Relaxed surfaces of Ta14S29 (P1)

Miller indices refer to the conventional cell with roughly a = 12.0 Å, b = 11.5 Å, c = 9.6 Å, alpha = 59.9°, beta = 112.7°, gamma = 76.1°. A slab's termination, or an adsorbate's site, needn't be the most stable one. Unless it was free, the lattice is the bulk crystal's, which may come from another functional.

A (111) slab (58 S and 28 Ta atoms, net moment 0.8 μB), relaxed in r2SCAN+rVV10 with the first 30 atoms held:
86
Lattice="10.5906 0 0 0.283 14.5139 0 0 0 26.8104" pbc="T T F"
Ta 4.321 10.894 11.472
S 6.762 6.302 11.709
S 7.304 0.608 11.896
Ta 4.615 5.142 11.869
S 2.327 6.025 11.926
Ta 5.416 13.983 12.247
S 2.795 0.287 12.438
S 8.029 9.243 12.398
Ta 5.746 8.292 12.697
S 3.409 9.034 12.797
S 8.353 3.63 12.902
Ta 6.219 2.48 13.134
S 9.124 12.356 13.207
S 3.862 3.279 13.269
Ta 6.889 11.181 13.291
S 4.609 12.086 13.606
S 9.429 6.617 13.788
S 10.013 0.952 14.036
Ta 7.195 5.527 14.031
S 4.879 6.359 14.07
Ta 8.103 14.457 14.165
S 5.432 0.554 14.435
S 10.621 9.585 14.437
Ta 8.37 8.575 14.761
S 0.373 3.947 14.931
S 6.069 9.424 14.854
Ta 8.769 2.809 15.159
S 6.423 3.608 15.346
S 7.408 12.43 15.344
S 1.189 12.724 15.286
S 10.253 8.312 6.628
S 1.999 5.679 7.331
S 9.64 0.876 7.524
S 2.505 14.411 7.952
Ta 1.03 7.588 8.134
S 10.598 11.367 8.122
S 10.521 3.632 8.219
S 3.054 8.884 8.213
Ta 0.381 13.637 8.427
S 3.259 2.835 8.671
Ta 1.052 1.886 9.062
S 3.949 11.75 9.148
Ta 1.838 10.621 9.437
S 10.592 5.826 9.529
S 4.32 5.999 9.558
Ta 2.205 4.745 9.703
S 4.711 0.268 9.971
Ta 2.863 13.603 10.32
S 0.831 8.698 10.449
S 5.431 8.99 10.367
Ta 3.244 7.954 10.617
S 0.49 14.495 10.563
S 5.793 3.267 10.818
Ta 3.599 2.174 11.07
S 9.52 6.021 11.117
S 6.502 12.067 11.095
S 1.256 3.022 11.182
S 1.947 11.699 11.59
Ta 9.68 11.513 15.531
S 1.427 6.987 15.588
Ta 9.829 5.832 16.04
S 2.043 1.29 16.05
S 7.48 6.709 16.162
Ta 10.366 0.149 16.347
S 2.763 9.9 16.417
S 8.037 0.861 16.469
S 2.983 4.363 16.668
Ta 0.394 8.894 16.751
S 8.679 9.767 16.908
S 6.154 12.484 16.867
Ta 0.817 3.217 17.197
S 9.02 3.926 17.347
Ta 1.492 11.755 17.46
S 9.9 12.733 17.737
Ta 1.649 6.195 17.79
S 10.075 7.074 18.18
Ta 2.406 0.849 18.282
S 0.145 1.249 18.627
Ta 3.035 8.944 18.562
S 3.036 13.101 18.643
Ta 3.263 4.072 18.916
S 0.928 9.941 19.044
S 3.65 6.604 19.131
S 1.03 4.368 19.415
S 4.102 1.971 19.485
S 4.532 10.124 19.583
